Relaxed structures: Sc2PdAg

Films of Sc2PdAg with (110) faces were cut to different thicknesses. Each has the bulk's composition, and bare surfaces. The in-plane lattice was held at the bulk's, and all atoms relaxed.

Sc2PdAg (P4/mmm), relaxed in PBEsol:
{"group": "P4/mmm", "cell": {"a": 3.323, "c": 6.66}, "sites": [["Ag", "1d", 0.5, 0.5, 0.5], ["Pd", "1c", 0.5, 0.5, 0], ["Sc", "2g", 0, 0, 0.2379]]}

Sc2PdAg (P4/mmm), relaxed in r2SCAN+D3(BJ)-ATM:
{"group": "P4/mmm", "cell": {"a": 3.34, "c": 6.695}, "sites": [["Ag", "1d", 0.5, 0.5, 0.5], ["Pd", "1c", 0.5, 0.5, 0], ["Sc", "2g", 0, 0, 0.2378]]}

The (110) surface of Sc2PdAg (P4/mmm), 7.0 Å film, relaxed in r2SCAN:
12
Lattice="6.7243 0 0 0 4.7414 0 0 0 17.6842" pbc="T T F"
Sc 1.586 2.371 6.485
Sc 5.138 2.371 6.485
Ag 3.362 0 6.633
Pd 0 0 6.725
Sc 1.599 0 8.842
Sc 5.125 0 8.842
Pd 0 2.371 8.842
Ag 3.362 2.371 8.842
Pd 0 0 10.959
Ag 3.362 0 11.052
Sc 1.586 2.371 11.199
Sc 5.138 2.371 11.199

The (110) surface of Sc2PdAg (P4/mmm), 7.0 Å film, relaxed in PBEsol:
12
Lattice="6.6647 0 0 0 4.6985 0 0 0 17.6842" pbc="T T F"
Sc 1.574 2.349 6.502
Sc 5.091 2.349 6.502
Pd 0 0 6.738
Ag 3.332 0 6.655
Sc 1.59 0 8.842
Sc 5.075 0 8.842
Pd 0 2.349 8.842
Ag 3.332 2.349 8.842
Pd 0 0 10.946
Ag 3.332 0 11.029
Sc 1.574 2.349 11.182
Sc 5.091 2.349 11.182

The (110) surface of Sc2PdAg (P4/mmm), 7.0 Å film, relaxed in r2SCAN+D3(BJ)-ATM:
12
Lattice="6.6999 0 0 0 4.722 0 0 0 17.6842" pbc="T T F"
Sc 1.582 2.361 6.482
Sc 5.118 2.361 6.482
Ag 3.35 0 6.638
Pd 0 0 6.728
Sc 1.595 0 8.842
Sc 5.104 0 8.842
Pd 0 2.361 8.842
Ag 3.35 2.361 8.842
Pd 0 0 10.956
Ag 3.35 0 11.046
Sc 1.582 2.361 11.202
Sc 5.118 2.361 11.202

The (110) surface of Sc2PdAg (P4/mmm), 9.4 Å film, relaxed in r2SCAN:
16
Lattice="6.7243 0 0 0 4.7414 0 0 0 20.0264" pbc="T T F"
Sc 1.59 2.371 6.454
Sc 5.135 2.371 6.454
Ag 3.362 0 6.627
Pd 0 0 6.731
Ag 3.362 2.371 8.705
Pd 0 2.371 8.757
Sc 1.609 0 8.863
Sc 5.115 0 8.863
Sc 1.609 2.371 11.163
Sc 5.115 2.371 11.163
Pd 0 0 11.269
Ag 3.362 0 11.321
Pd 0 2.371 13.296
Ag 3.362 2.371 13.399
Sc 1.59 0 13.573
Sc 5.135 0 13.573

The (110) surface of Sc2PdAg (P4/mmm), 9.4 Å film, relaxed in PBEsol:
16
Lattice="6.6647 0 0 0 4.6985 0 0 0 20.0264" pbc="T T F"
Sc 1.576 2.349 6.468
Sc 5.089 2.349 6.468
Ag 3.332 0 6.668
Pd 0 0 6.759
Pd 0 2.349 8.748
Ag 3.332 2.349 8.698
Sc 1.596 0 8.882
Sc 5.068 0 8.882
Sc 1.596 2.349 11.145
Sc 5.068 2.349 11.145
Pd 0 0 11.278
Ag 3.332 0 11.328
Pd 0 2.349 13.268
Ag 3.332 2.349 13.358
Sc 1.576 0 13.558
Sc 5.089 0 13.558

The (110) surface of Sc2PdAg (P4/mmm), 9.4 Å film, relaxed in r2SCAN+D3(BJ)-ATM:
16
Lattice="6.6999 0 0 0 4.722 0 0 0 20.0264" pbc="T T F"
Sc 1.586 2.361 6.456
Sc 5.114 2.361 6.456
Ag 3.35 0 6.635
Pd 0 0 6.739
Ag 3.35 2.361 8.711
Pd 0 2.361 8.768
Sc 1.607 0 8.869
Sc 5.093 0 8.869
Sc 1.607 2.361 11.157
Sc 5.093 2.361 11.157
Pd 0 0 11.258
Ag 3.35 0 11.315
Pd 0 2.361 13.288
Ag 3.35 2.361 13.391
Sc 1.586 0 13.57
Sc 5.114 0 13.57

The (110) surface of Sc2PdAg (P4/mmm), 11.7 Å film, relaxed in r2SCAN:
20
Lattice="6.7243 0 0 0 4.7414 0 0 0 22.3685" pbc="T T F"
Sc 1.595 2.371 6.442
Sc 5.129 2.371 6.442
Ag 3.362 0 6.617
Pd 0 0 6.706
Pd 0 2.371 8.739
Sc 1.599 0 8.839
Sc 5.126 0 8.839
Ag 3.362 2.371 8.751
Pd 0 0 11.184
Ag 3.362 0 11.184
Sc 1.602 2.371 11.184
Sc 5.122 2.371 11.184
Sc 1.599 0 13.53
Sc 5.126 0 13.53
Pd 0 2.371 13.629
Ag 3.362 2.371 13.618
Pd 0 0 15.662
Ag 3.362 0 15.751
Sc 1.595 2.371 15.927
Sc 5.129 2.371 15.927

The (110) surface of Sc2PdAg (P4/mmm), 11.7 Å film, relaxed in PBEsol:
20
Lattice="6.6647 0 0 0 4.6985 0 0 0 22.3685" pbc="T T F"
Sc 1.582 2.349 6.473
Sc 5.082 2.349 6.473
Pd 0 0 6.742
Ag 3.332 0 6.664
Pd 0 2.349 8.753
Ag 3.332 2.349 8.766
Sc 1.587 0 8.862
Sc 5.078 0 8.862
Pd 0 0 11.184
Ag 3.332 0 11.184
Sc 1.589 2.349 11.184
Sc 5.076 2.349 11.184
Sc 1.587 0 13.506
Sc 5.078 0 13.506
Pd 0 2.349 13.615
Ag 3.332 2.349 13.603
Pd 0 0 15.626
Ag 3.332 0 15.704
Sc 1.582 2.349 15.896
Sc 5.082 2.349 15.896

The (110) surface of Sc2PdAg (P4/mmm), 11.7 Å film, relaxed in r2SCAN+D3(BJ)-ATM:
20
Lattice="6.6999 0 0 0 4.722 0 0 0 22.3685" pbc="T T F"
Sc 1.592 2.361 6.448
Sc 5.108 2.361 6.448
Ag 3.35 0 6.63
Pd 0 0 6.717
Sc 1.595 0 8.848
Sc 5.105 0 8.848
Pd 0 2.361 8.752
Ag 3.35 2.361 8.76
Pd 0 0 11.184
Ag 3.35 0 11.184
Sc 1.598 2.361 11.184
Sc 5.102 2.361 11.184
Sc 1.595 0 13.52
Sc 5.105 0 13.52
Pd 0 2.361 13.616
Ag 3.35 2.361 13.609
Pd 0 0 15.651
Ag 3.35 0 15.738
Sc 1.592 2.361 15.921
Sc 5.108 2.361 15.921

The (110) surface of Sc2PdAg (P4/mmm), 14.1 Å film, relaxed in r2SCAN:
24
Lattice="6.7243 0 0 0 4.7414 0 0 0 24.7106" pbc="T T F"
Sc 1.597 2.371 6.435
Sc 5.127 2.371 6.435
Ag 3.362 0 6.604
Pd 0 0 6.696
Pd 0 2.371 8.727
Ag 3.362 2.371 8.743
Sc 1.603 0 8.832
Sc 5.121 0 8.832
Pd 0 0 11.202
Ag 3.362 0 11.21
Sc 1.605 2.371 11.159
Sc 5.12 2.371 11.159
Pd 0 2.371 13.509
Ag 3.362 2.371 13.501
Sc 1.605 0 13.552
Sc 5.12 0 13.552
Sc 1.603 2.371 15.879
Sc 5.121 2.371 15.879
Pd 0 0 15.984
Ag 3.362 0 15.968
Pd 0 2.371 18.014
Ag 3.362 2.371 18.107
Sc 1.597 0 18.276
Sc 5.127 0 18.276

The (110) surface of Sc2PdAg (P4/mmm), 14.1 Å film, relaxed in PBEsol:
24
Lattice="6.6647 0 0 0 4.6985 0 0 0 24.7106" pbc="T T F"
Sc 1.584 2.349 6.471
Sc 5.08 2.349 6.471
Pd 0 0 6.741
Ag 3.332 0 6.661
Pd 0 2.349 8.741
Ag 3.332 2.349 8.756
Sc 1.591 0 8.867
Sc 5.074 0 8.867
Pd 0 0 11.234
Ag 3.332 0 11.236
Sc 1.592 2.349 11.159
Sc 5.073 2.349 11.159
Pd 0 2.349 13.477
Ag 3.332 2.349 13.474
Sc 1.592 0 13.552
Sc 5.073 0 13.552
Sc 1.591 2.349 15.843
Sc 5.074 2.349 15.843
Pd 0 0 15.969
Ag 3.332 0 15.955
Pd 0 2.349 17.969
Ag 3.332 2.349 18.049
Sc 1.584 0 18.24
Sc 5.08 0 18.24

The (110) surface of Sc2PdAg (P4/mmm), 14.1 Å film, relaxed in r2SCAN+D3(BJ)-ATM:
24
Lattice="6.6999 0 0 0 4.722 0 0 0 24.7106" pbc="T T F"
Sc 1.593 2.361 6.446
Sc 5.106 2.361 6.446
Ag 3.35 0 6.622
Pd 0 0 6.712
Pd 0 2.361 8.745
Sc 1.6 0 8.845
Sc 5.1 0 8.845
Ag 3.35 2.361 8.758
Pd 0 0 11.204
Ag 3.35 0 11.212
Sc 1.6 2.361 11.163
Sc 5.099 2.361 11.163
Sc 1.6 0 13.548
Sc 5.099 0 13.548
Pd 0 2.361 13.507
Ag 3.35 2.361 13.499
Sc 1.6 2.361 15.865
Sc 5.1 2.361 15.865
Pd 0 0 15.966
Ag 3.35 0 15.953
Pd 0 2.361 17.999
Ag 3.35 2.361 18.089
Sc 1.593 0 18.265
Sc 5.106 0 18.265
